Relaxed structures from a DFT study of BI3 adsorbed on Mo(321)

They can include metastable forms and reference structures, such as a clean host or a free molecule. Learned potentials proposed many of the starting structures, and made any amorphous part.

A slab (BI3Mo66), relaxed in rev-vdW-DF2 with the first 30 atoms held:
70
Lattice="9.9571 0 0 -1.9914 11.1768 0 0 0 27.5" pbc="T T F"
Mo 0 0 6
Mo 7.966 1.863 6
Mo 5.974 3.726 6
Mo 3.983 5.588 6
Mo 1.991 7.451 6
Mo 0 9.314 6
Mo 2.987 0.532 6.841
Mo 0.996 2.395 6.841
Mo 8.961 4.258 6.841
Mo 6.97 6.121 6.841
Mo 4.978 7.983 6.841
Mo 2.987 9.846 6.841
Mo 5.974 1.065 7.683
Mo 3.983 2.927 7.683
Mo 1.991 4.79 7.683
Mo 0 6.653 7.683
Mo 7.966 8.516 7.683
Mo 5.974 10.379 7.683
Mo 8.961 1.597 8.525
Mo 6.97 3.46 8.525
Mo 4.978 5.322 8.525
Mo 2.987 7.185 8.525
Mo 0.996 9.048 8.525
Mo -0.996 10.911 8.525
Mo 3.983 0.266 9.366
Mo 1.991 2.129 9.366
Mo 0 3.992 9.366
Mo 7.966 5.854 9.366
Mo 5.974 7.717 9.366
Mo 3.983 9.58 9.366
Mo 6.99 0.798 10.225
Mo 5.004 2.669 10.213
Mo 3.011 4.517 10.223
Mo 1.022 6.375 10.223
Mo -0.981 8.245 10.212
Mo 6.97 10.112 10.186
Mo 2.028 8.749 11.033
Mo 0.043 1.31 11.078
Mo 8.006 3.17 11.051
Mo 6.027 5.044 11.076
Mo 4.039 6.901 11.074
Mo 0.043 10.621 11.056
Mo 5.017 -0.001 11.868
Mo 3.026 1.843 11.912
Mo 1.027 3.689 11.923
Mo -0.963 5.568 11.914
Mo 7.008 7.463 11.923
Mo 4.981 9.325 11.885
Mo 7.922 9.842 12.699
Mo 7.963 0.529 12.78
Mo 6.001 2.401 12.77
Mo 4.04 4.25 12.763
Mo 2.041 6.069 12.794
Mo 0.087 7.926 12.767
Mo 0.983 0.977 13.545
Mo 8.959 2.908 13.495
Mo 6.969 4.836 13.469
Mo 5.014 6.677 13.49
Mo 3.004 8.494 13.47
Mo 1 10.374 13.488
Mo 3.947 1.617 14.244
Mo 2.002 3.367 14.236
Mo 3.91 10.984 14.234
Mo -0.049 5.389 14.273
Mo 8.086 7.282 14.332
Mo 5.842 9.027 14.349
B -0.743 9.384 14.319
I 3.512 9.067 16.237
I -0.035 3.352 16.25
I 7.294 8.312 16.758

A slab (BI3Mo66), relaxed in rev-vdW-DF2 with the first 30 atoms held:
70
Lattice="9.9571 0 0 -1.9914 11.1768 0 0 0 27.5" pbc="T T F"
Mo 0 0 6
Mo 7.966 1.863 6
Mo 5.974 3.726 6
Mo 3.983 5.588 6
Mo 1.991 7.451 6
Mo 0 9.314 6
Mo 2.987 0.532 6.841
Mo 0.996 2.395 6.841
Mo 8.961 4.258 6.841
Mo 6.97 6.121 6.841
Mo 4.978 7.983 6.841
Mo 2.987 9.846 6.841
Mo 5.974 1.065 7.683
Mo 3.983 2.927 7.683
Mo 1.991 4.79 7.683
Mo 0 6.653 7.683
Mo 7.966 8.516 7.683
Mo 5.974 10.379 7.683
Mo 8.961 1.597 8.525
Mo 6.97 3.46 8.525
Mo 4.978 5.322 8.525
Mo 2.987 7.185 8.525
Mo 0.996 9.048 8.525
Mo -0.996 10.911 8.525
Mo 3.983 0.266 9.366
Mo 1.991 2.129 9.366
Mo 0 3.992 9.366
Mo 7.966 5.854 9.366
Mo 5.974 7.717 9.366
Mo 3.983 9.58 9.366
Mo 6.986 0.785 10.216
Mo 4.993 2.657 10.226
Mo 3.011 4.521 10.216
Mo 1.029 6.382 10.219
Mo -0.969 8.238 10.21
Mo 6.99 10.107 10.212
Mo 0.03 1.312 11.066
Mo 8.006 3.155 11.065
Mo 6.008 5.043 11.06
Mo 4.034 6.892 11.078
Mo 2.039 8.763 11.067
Mo 0.042 10.623 11.062
Mo 2.99 1.853 11.869
Mo 1.023 3.707 11.906
Mo -0.967 5.563 11.901
Mo 7.02 7.44 11.905
Mo 5.022 9.283 11.909
Mo 3.018 11.155 11.913
Mo 5.979 2.363 12.731
Mo 2.003 6.12 12.744
Mo 7.979 0.509 12.786
Mo 4.011 4.227 12.768
Mo 0.026 7.971 12.77
Mo 8.009 9.828 12.758
Mo 7.008 4.81 13.449
Mo 0.974 1.084 13.475
Mo 8.962 2.869 13.525
Mo 4.96 6.691 13.546
Mo 2.963 8.552 13.493
Mo 0.995 10.412 13.474
Mo -0.014 5.329 14.208
Mo 7.968 7.235 14.24
Mo 5.975 9.018 14.247
Mo 3.946 1.559 14.266
Mo 1.987 3.437 14.258
Mo 4.014 10.854 14.272
I 4.011 4.952 15.673
I 7.98 3.857 16.063
I 5.26 1.065 16.696
B 5.731 3.496 17.147

A slab (BI3Mo66), relaxed in rev-vdW-DF2 with the first 30 atoms held:
70
Lattice="9.9571 0 0 -1.9914 11.1768 0 0 0 27.5" pbc="T T F"
Mo 0 0 6
Mo 7.966 1.863 6
Mo 5.974 3.726 6
Mo 3.983 5.588 6
Mo 1.991 7.451 6
Mo 0 9.314 6
Mo 2.987 0.532 6.841
Mo 0.996 2.395 6.841
Mo 8.961 4.258 6.841
Mo 6.97 6.121 6.841
Mo 4.978 7.983 6.841
Mo 2.987 9.846 6.841
Mo 5.974 1.065 7.683
Mo 3.983 2.927 7.683
Mo 1.991 4.79 7.683
Mo 0 6.653 7.683
Mo 7.966 8.516 7.683
Mo 5.974 10.379 7.683
Mo 8.961 1.597 8.525
Mo 6.97 3.46 8.525
Mo 4.978 5.322 8.525
Mo 2.987 7.185 8.525
Mo 0.996 9.048 8.525
Mo -0.996 10.911 8.525
Mo 3.983 0.266 9.366
Mo 1.991 2.129 9.366
Mo 0 3.992 9.366
Mo 7.966 5.854 9.366
Mo 5.974 7.717 9.366
Mo 3.983 9.58 9.366
Mo 6.999 0.794 10.195
Mo 4.997 2.651 10.203
Mo 2.994 4.511 10.2
Mo 1 6.383 10.202
Mo -0.983 8.237 10.232
Mo 6.992 10.109 10.22
Mo 6 5.04 11.033
Mo 4.029 6.902 11.024
Mo 0.049 1.312 11.077
Mo 8.007 3.182 11.081
Mo 2.029 8.756 11.064
Mo 0.039 10.621 11.063
Mo 3.032 1.823 11.884
Mo 1.022 3.721 11.947
Mo 6.996 7.427 11.929
Mo 5.014 9.3 11.896
Mo 3.024 11.154 11.879
Mo -0.956 5.58 11.965
Mo 8.005 0.517 12.744
Mo 5.98 2.354 12.728
Mo 3.978 4.209 12.74
Mo 2.062 6.108 12.703
Mo 0.043 7.979 12.785
Mo 7.985 9.781 12.768
Mo 6.73 4.744 13.445
Mo 1.01 1.021 13.519
Mo 8.993 3.022 13.495
Mo 4.924 6.717 13.508
Mo 2.972 8.55 13.477
Mo 0.979 10.396 13.491
Mo 4.009 1.56 14.235
Mo 8.013 7.109 14.247
Mo 3.927 10.893 14.228
Mo 2.09 3.391 14.26
B 8.636 5.017 14.316
Mo 5.917 9.128 14.273
Mo 0.589 5.671 14.588
I 8.888 0.937 15.508
I 5.931 7.144 16.254
I 2.016 4.732 16.74

A slab (BI3Mo66), relaxed in rev-vdW-DF2 with the first 30 atoms held:
70
Lattice="9.9571 0 0 -1.9914 11.1768 0 0 0 27.5" pbc="T T F"
Mo 0 0 6
Mo 7.966 1.863 6
Mo 5.974 3.726 6
Mo 3.983 5.588 6
Mo 1.991 7.451 6
Mo 0 9.314 6
Mo 2.987 0.532 6.841
Mo 0.996 2.395 6.841
Mo 8.961 4.258 6.841
Mo 6.97 6.121 6.841
Mo 4.978 7.983 6.841
Mo 2.987 9.846 6.841
Mo 5.974 1.065 7.683
Mo 3.983 2.927 7.683
Mo 1.991 4.79 7.683
Mo 0 6.653 7.683
Mo 7.966 8.516 7.683
Mo 5.974 10.379 7.683
Mo 8.961 1.597 8.525
Mo 6.97 3.46 8.525
Mo 4.978 5.322 8.525
Mo 2.987 7.185 8.525
Mo 0.996 9.048 8.525
Mo -0.996 10.911 8.525
Mo 3.983 0.266 9.366
Mo 1.991 2.129 9.366
Mo 0 3.992 9.366
Mo 7.966 5.854 9.366
Mo 5.974 7.717 9.366
Mo 3.983 9.58 9.366
Mo 6.982 0.793 10.204
Mo 4.989 2.645 10.225
Mo 3.005 4.518 10.219
Mo 1.025 6.393 10.206
Mo -0.981 8.244 10.205
Mo 6.976 10.095 10.191
Mo 0.031 10.626 11.023
Mo 0.053 1.317 11.052
Mo 7.993 3.169 11.057
Mo 6.012 5.026 11.064
Mo 4.028 6.902 11.07
Mo 2.034 8.771 11.086
Mo 1.008 3.729 11.844
Mo 5.027 0 11.95
Mo 3.004 1.845 11.942
Mo -0.959 5.551 11.875
Mo 7.009 7.415 11.908
Mo 5.005 9.322 11.944
Mo 8.026 0.531 12.689
Mo 0.028 7.897 12.729
Mo 7.958 9.783 12.725
Mo 5.974 2.383 12.79
Mo 3.976 4.234 12.761
Mo 2.03 6.095 12.767
Mo 0.746 10.345 13.446
Mo 0.937 1.216 13.526
Mo 8.935 2.961 13.478
Mo 6.941 4.819 13.497
Mo 4.987 6.653 13.482
Mo 3.035 8.567 13.474
Mo 0.014 5.257 14.215
Mo 7.987 7.099 14.235
Mo 4.051 1.556 14.289
Mo 1.966 3.485 14.332
Mo 5.988 8.958 14.303
B 2.623 10.602 14.28
Mo 6.508 0.054 14.556
I -1.141 10.311 15.493
I 3.224 2.778 16.677
I 5.307 10.001 16.886

A slab (BI3Mo66), relaxed in rev-vdW-DF2 with the first 30 atoms held:
70
Lattice="9.9571 0 0 -1.9914 11.1768 0 0 0 27.5" pbc="T T F"
Mo 0 0 6
Mo 7.966 1.863 6
Mo 5.974 3.726 6
Mo 3.983 5.588 6
Mo 1.991 7.451 6
Mo 0 9.314 6
Mo 2.987 0.532 6.841
Mo 0.996 2.395 6.841
Mo 8.961 4.258 6.841
Mo 6.97 6.121 6.841
Mo 4.978 7.983 6.841
Mo 2.987 9.846 6.841
Mo 5.974 1.065 7.683
Mo 3.983 2.927 7.683
Mo 1.991 4.79 7.683
Mo 0 6.653 7.683
Mo 7.966 8.516 7.683
Mo 5.974 10.379 7.683
Mo 8.961 1.597 8.525
Mo 6.97 3.46 8.525
Mo 4.978 5.322 8.525
Mo 2.987 7.185 8.525
Mo 0.996 9.048 8.525
Mo -0.996 10.911 8.525
Mo 3.983 0.266 9.366
Mo 1.991 2.129 9.366
Mo 0 3.992 9.366
Mo 7.966 5.854 9.366
Mo 5.974 7.717 9.366
Mo 3.983 9.58 9.366
Mo 6.974 0.794 10.202
Mo 4.991 2.649 10.232
Mo 3.009 4.52 10.22
Mo 1.025 6.383 10.195
Mo -0.977 8.24 10.204
Mo 6.976 10.099 10.2
Mo 0.046 1.313 11.024
Mo 0.026 10.628 11.033
Mo 8.003 3.167 11.064
Mo 6.014 5.033 11.063
Mo 4.032 6.9 11.076
Mo 2.033 8.77 11.081
Mo 3.013 1.839 11.929
Mo 1.03 3.712 11.896
Mo -0.96 5.566 11.879
Mo 7.015 7.411 11.884
Mo 5.004 9.309 11.948
Mo 3.026 11.169 11.965
Mo 8.036 0.52 12.703
Mo 2.03 6.105 12.742
Mo 0.005 7.943 12.728
Mo 7.96 9.797 12.74
Mo 6.018 2.39 12.785
Mo 4.002 4.193 12.767
Mo 0.755 10.332 13.445
Mo 0.941 1.128 13.508
Mo 8.947 2.962 13.477
Mo 6.953 4.807 13.491
Mo 4.991 6.609 13.52
Mo 3.017 8.61 13.495
Mo 4.03 1.521 14.246
Mo -0.057 5.306 14.228
Mo 7.991 7.148 14.236
Mo 1.935 3.541 14.273
Mo 6.073 8.979 14.26
B 2.661 10.606 14.315
Mo 6.563 0.082 14.587
I 2.911 6.52 15.508
I 1.948 1.555 16.253
I 5.996 10.319 16.74
